Relaxed structures: Pm-3m MgAg(100) on Pmn21 Cu2HgSiS4(110)

6 cells of MgAg(100) on 1 of Cu2HgSiS4(110), with [010] along [001]; the film is strained by +0.8% and −4.9% in the plane and +3.2% along its normal. The learned potential PET-MAD placed the film on the substrate, for up to three pairs of terminations. DFT then relaxed up to 6 Å on each side of the interface, with the rest of the substrate held and the rest of the film rigid, and the same atoms of each slab alone.

The interface (24 Ag, 20 Cu, 10 Hg, 24 Mg, 40 S and 10 Si atoms), relaxed in r2SCAN+rVV10:
128
Lattice="6.249 0 0 0 9.9333 0 0 0 50.4" pbc="T T F"
S 2.653 6.354 6.961
Hg 0.293 6.778 7.476
S 5.318 8.932 7.457
Cu 3.236 8.271 7.953
S 2.356 3.084 8.073
Si 3.094 4.982 8.555
S 5.25 4.908 8.652
Cu 0.268 3.074 8.753
S 2.049 9.687 9.16
Si 6.173 9.505 9.326
S 5.309 1.482 9.699
Cu 3.021 1.746 9.769
S 2.293 5.674 10.45
Cu 0.012 5.895 10.468
Hg 3.151 8.056 10.908
S 5.701 8.095 10.889
Hg 0.061 2.349 11.92
S 2.575 2.302 11.929
Cu 3.132 4.486 12.224
S 5.402 4.717 12.292
Cu 0.008 8.818 12.973
S 2.277 8.924 13.189
Si 3.1 0.942 13.498
S 5.23 0.814 13.649
S 2.106 5.47 14.015
Si 6.225 5.343 14.166
S 5.402 7.294 14.475
Cu 3.132 7.399 14.691
S 2.277 1.568 15.372
Cu 0.008 1.798 15.44
Hg 3.166 3.953 15.807
S 5.702 3.997 15.754
Hg 0.042 8.116 16.756
S 2.578 8.071 16.809
Cu 3.132 0.337 17.123
S 5.402 0.568 17.191
Cu 0.008 4.669 17.872
S 2.277 4.775 18.088
Si 3.1 6.726 18.397
S 5.23 6.598 18.548
S 2.106 1.321 18.914
Si 6.225 1.194 19.065
S 5.402 3.145 19.374
Cu 3.132 3.25 19.59
S 2.277 7.352 20.271
Cu 0.008 7.583 20.339
Hg 3.166 9.737 20.706
S 5.702 9.782 20.653
S 2.578 3.922 21.707
Hg 0.042 3.967 21.655
Cu 3.132 6.121 22.022
S 5.402 6.352 22.09
Cu 0.008 0.52 22.771
S 2.277 0.626 22.987
Si 3.1 2.577 23.296
S 5.23 2.449 23.447
S 2.106 7.106 23.813
Si 6.225 6.978 23.964
S 5.402 8.929 24.273
Cu 3.132 9.034 24.489
S 2.277 3.203 25.17
Cu 0.008 3.434 25.238
Hg 3.165 5.571 25.615
S 5.701 5.656 25.572
Hg 0.04 9.741 26.538
S 2.571 9.783 26.605
S 5.416 2.198 26.973
Cu 3.154 1.997 27.055
Cu 6.215 6.476 27.677
S 2.256 6.454 27.835
Si 3.016 8.387 28.168
S 2.074 3.525 28.329
S 5.157 8.366 28.425
Si 0.056 3.123 28.678
S 5.281 4.908 29.143
Hg 3.336 1.534 29.842
Cu 3.048 4.987 29.883
S 2.078 8.683 30.079
S 0.085 2 30.54
Cu 6.091 8.554 30.46
Mg 1.492 6.65 31.571
Mg 4.564 6.763 31.628
Mg 4.68 3.607 31.733
Mg 1.589 3.597 31.817
Mg 1.532 0.347 31.984
Mg 4.615 0.293 31.965
Ag 6.186 8.363 33.208
Ag 6.177 5.228 33.425
Ag 3.101 5.272 33.42
Ag 3.038 8.399 33.518
Ag 3.097 2.006 33.561
Ag 6.18 2.009 33.729
Mg 1.493 0.212 35.148
Mg 4.627 0.201 35.15
Mg 1.523 3.648 35.205
Mg 4.609 3.65 35.221
Mg 1.464 6.879 35.165
Mg 4.65 6.893 35.179
Ag 3.06 1.929 36.863
Ag 6.184 1.929 36.863
Ag 3.06 5.24 36.863
Ag 6.184 5.24 36.863
Ag 3.06 8.551 36.863
Ag 6.184 8.551 36.863
Mg 1.497 0.274 38.559
Mg 4.622 0.274 38.559
Mg 1.497 3.585 38.559
Mg 4.622 3.585 38.559
Mg 1.497 6.896 38.559
Mg 4.622 6.896 38.559
Ag 3.058 1.93 40.23
Ag 6.182 1.93 40.23
Ag 3.058 5.241 40.23
Ag 6.182 5.241 40.23
Ag 3.058 8.552 40.23
Ag 6.182 8.552 40.23
Mg 1.496 0.273 41.941
Mg 4.621 0.273 41.941
Mg 1.496 3.584 41.941
Mg 4.621 3.584 41.941
Mg 1.496 6.895 41.941
Mg 4.621 6.895 41.941
Ag 3.058 1.93 43.564
Ag 6.183 1.93 43.564
Ag 3.058 5.241 43.564
Ag 6.183 5.241 43.564
Ag 3.058 8.552 43.564
Ag 6.183 8.552 43.564

The strained slab of Pm-3m MgAg(100) alone (24 Ag and 24 Mg atoms), relaxed in r2SCAN+rVV10:
48
Lattice="6.249 0 0 0 9.9333 0 0 0 25.6" pbc="T T F"
Mg 1.487 0.3 6.966
Mg 4.611 0.3 6.967
Mg 1.487 3.601 6.963
Mg 4.609 3.606 6.964
Mg 1.492 6.915 6.954
Mg 4.615 6.916 6.958
Ag 3.052 1.953 8.578
Ag 6.176 1.954 8.577
Ag 3.052 5.265 8.566
Ag 6.178 5.265 8.563
Ag 3.052 8.572 8.561
Ag 6.178 8.569 8.569
Mg 1.492 0.291 10.285
Mg 4.616 0.289 10.285
Mg 1.49 3.608 10.285
Mg 4.616 3.607 10.285
Mg 1.492 6.916 10.284
Mg 4.615 6.917 10.284
Ag 3.052 1.948 11.945
Ag 6.177 1.948 11.945
Ag 3.052 5.26 11.945
Ag 6.177 5.26 11.945
Ag 3.052 8.571 11.945
Ag 6.177 8.571 11.945
Mg 1.49 0.293 13.641
Mg 4.614 0.293 13.641
Mg 1.49 3.604 13.641
Mg 4.614 3.604 13.641
Mg 1.49 6.915 13.641
Mg 4.614 6.915 13.641
Ag 3.05 1.949 15.312
Ag 6.175 1.949 15.312
Ag 3.05 5.261 15.312
Ag 6.175 5.261 15.312
Ag 3.05 8.572 15.312
Ag 6.175 8.572 15.312
Mg 1.489 0.292 17.022
Mg 4.613 0.292 17.022
Mg 1.489 3.604 17.022
Mg 4.613 3.604 17.022
Mg 1.489 6.915 17.022
Mg 4.613 6.915 17.022
Ag 3.051 1.949 18.646
Ag 6.175 1.949 18.646
Ag 3.051 5.261 18.646
Ag 6.175 5.261 18.646
Ag 3.051 8.572 18.646
Ag 6.175 8.572 18.646

The interface (24 Ag, 20 Cu, 10 Hg, 24 Mg, 40 S and 10 Si atoms), relaxed in r2SCAN+rVV10:
128
Lattice="6.249 0 0 0 9.9333 0 0 0 50.4" pbc="T T F"
S 2.653 6.354 6.75
S 5.318 8.932 7.246
Hg 0.293 6.778 7.266
Cu 3.236 8.271 7.743
S 2.356 3.084 7.863
Si 3.094 4.982 8.345
S 5.25 4.908 8.442
Cu 0.268 3.074 8.543
S 2.049 9.687 8.95
Si 6.173 9.505 9.116
S 5.309 1.482 9.488
Cu 3.021 1.746 9.559
S 2.293 5.674 10.24
Cu 0.012 5.895 10.258
Hg 3.151 8.056 10.697
S 5.701 8.095 10.678
Hg 0.061 2.349 11.71
S 2.575 2.302 11.718
Cu 3.132 4.486 12.014
S 5.402 4.717 12.082
Cu 0.008 8.818 12.763
S 2.277 8.924 12.979
Si 3.1 0.942 13.288
S 5.23 0.814 13.438
S 2.106 5.47 13.805
Si 6.225 5.343 13.956
S 5.402 7.294 14.265
Cu 3.132 7.399 14.481
S 2.277 1.568 15.161
Cu 0.008 1.798 15.23
S 5.702 3.997 15.544
Hg 3.166 3.953 15.597
Hg 0.042 8.116 16.545
S 2.578 8.071 16.598
Cu 3.132 0.337 16.913
S 5.402 0.568 16.981
Cu 0.008 4.669 17.661
S 2.277 4.775 17.878
Si 3.1 6.726 18.187
S 5.23 6.598 18.337
S 2.106 1.321 18.704
Si 6.225 1.194 18.855
S 5.402 3.145 19.164
Cu 3.132 3.25 19.38
S 2.277 7.352 20.06
Cu 0.008 7.583 20.129
S 5.702 9.782 20.443
Hg 3.166 9.737 20.496
Hg 0.042 3.967 21.444
S 2.578 3.922 21.497
Cu 3.132 6.121 21.811
S 5.402 6.352 21.88
Cu 0.008 0.52 22.56
S 2.277 0.626 22.776
Si 3.1 2.577 23.086
S 5.23 2.449 23.236
S 2.106 7.106 23.603
Si 6.225 6.978 23.753
S 5.402 8.929 24.063
Cu 3.132 9.034 24.279
S 2.277 3.203 24.959
Cu 0.008 3.434 25.028
Hg 3.16 5.59 25.393
S 5.697 5.631 25.351
S 2.555 9.635 26.387
Hg 0.011 9.717 26.387
Cu 3.127 1.882 26.653
S 5.37 2.192 26.69
Cu 6.237 6.263 27.492
S 2.26 6.392 27.686
Si 3.089 8.348 28.037
S 5.235 8.17 28.197
S 2.031 2.829 28.398
Si 6.148 2.833 28.58
Cu 3.244 4.723 28.835
S 5.47 4.793 29.092
Cu 0.172 9.452 29.642
S 2.374 9.14 29.853
S 5.382 1.461 30.005
Hg 2.357 3.125 30.963
Ag 0.595 5.245 31.537
Ag 3.949 5.313 31.548
Ag 3.872 8.123 31.832
Ag 0.671 8.058 31.91
Ag 0.65 1.163 32.113
Ag 3.865 1.131 32.162
Mg 5.397 3.229 33.444
Mg 2.279 6.334 33.546
Mg 2.265 3.085 33.639
Mg 5.396 6.404 33.625
Mg 5.401 9.509 33.783
Mg 2.263 9.569 33.777
Ag 0.668 1.454 35.247
Ag 3.88 1.453 35.258
Ag 0.719 4.682 35.33
Ag 3.831 4.677 35.327
Ag 0.731 7.911 35.407
Ag 3.817 7.918 35.407
Mg 2.276 3.016 37.02
Mg 5.401 3.016 37.02
Mg 2.276 6.327 37.02
Mg 5.401 6.327 37.02
Mg 2.276 9.638 37.02
Mg 5.401 9.638 37.02
Ag 0.714 1.36 38.716
Ag 3.838 1.36 38.716
Ag 0.714 4.671 38.716
Ag 3.838 4.671 38.716
Ag 0.714 7.982 38.716
Ag 3.838 7.982 38.716
Mg 2.276 3.015 40.374
Mg 5.401 3.015 40.374
Mg 2.276 6.326 40.374
Mg 5.401 6.326 40.374
Mg 2.276 9.637 40.374
Mg 5.401 9.637 40.374
Ag 0.714 1.362 42.084
Ag 3.838 1.362 42.084
Ag 0.714 4.673 42.084
Ag 3.838 4.673 42.084
Ag 0.714 7.984 42.084
Ag 3.838 7.984 42.084
Mg 2.275 3.016 43.689
Mg 5.4 3.016 43.689
Mg 2.275 6.327 43.689
Mg 5.4 6.327 43.689
Mg 2.275 9.638 43.689
Mg 5.4 9.638 43.689

The strained slab of Pm-3m MgAg(100) alone (24 Ag and 24 Mg atoms), relaxed in r2SCAN+rVV10:
48
Lattice="6.249 0 0 0 9.9333 0 0 0 25.6" pbc="T T F"
Ag 0.711 1.355 6.963
Ag 3.836 1.355 6.963
Ag 0.711 4.666 6.963
Ag 3.836 4.666 6.963
Ag 0.711 7.977 6.963
Ag 3.836 7.977 6.963
Mg 2.273 3.009 8.587
Mg 5.398 3.009 8.587
Mg 2.273 6.32 8.587
Mg 5.398 6.32 8.587
Mg 2.273 9.632 8.587
Mg 5.398 9.632 8.587
Ag 0.71 1.354 10.298
Ag 3.835 1.354 10.298
Ag 0.71 4.665 10.298
Ag 3.835 4.665 10.298
Ag 0.71 7.976 10.298
Ag 3.835 7.976 10.298
Mg 2.274 3.009 11.968
Mg 5.399 3.009 11.968
Mg 2.274 6.32 11.968
Mg 5.399 6.32 11.968
Mg 2.274 9.632 11.968
Mg 5.399 9.632 11.968
Ag 0.712 1.354 13.664
Ag 3.836 1.354 13.664
Ag 0.712 4.665 13.664
Ag 3.836 4.665 13.664
Ag 0.712 7.976 13.664
Ag 3.836 7.976 13.664
Mg 2.274 3.009 15.322
Mg 5.399 3.009 15.322
Mg 2.274 6.32 15.322
Mg 5.399 6.32 15.322
Mg 2.274 9.631 15.322
Mg 5.399 9.631 15.322
Ag 0.712 1.355 17.032
Ag 3.836 1.355 17.032
Ag 0.712 4.666 17.032
Ag 3.836 4.666 17.032
Ag 0.712 7.977 17.032
Ag 3.836 7.977 17.032
Mg 2.273 3.009 18.637
Mg 5.398 3.009 18.637
Mg 2.273 6.32 18.637
Mg 5.398 6.32 18.637
Mg 2.273 9.631 18.637
Mg 5.398 9.631 18.637
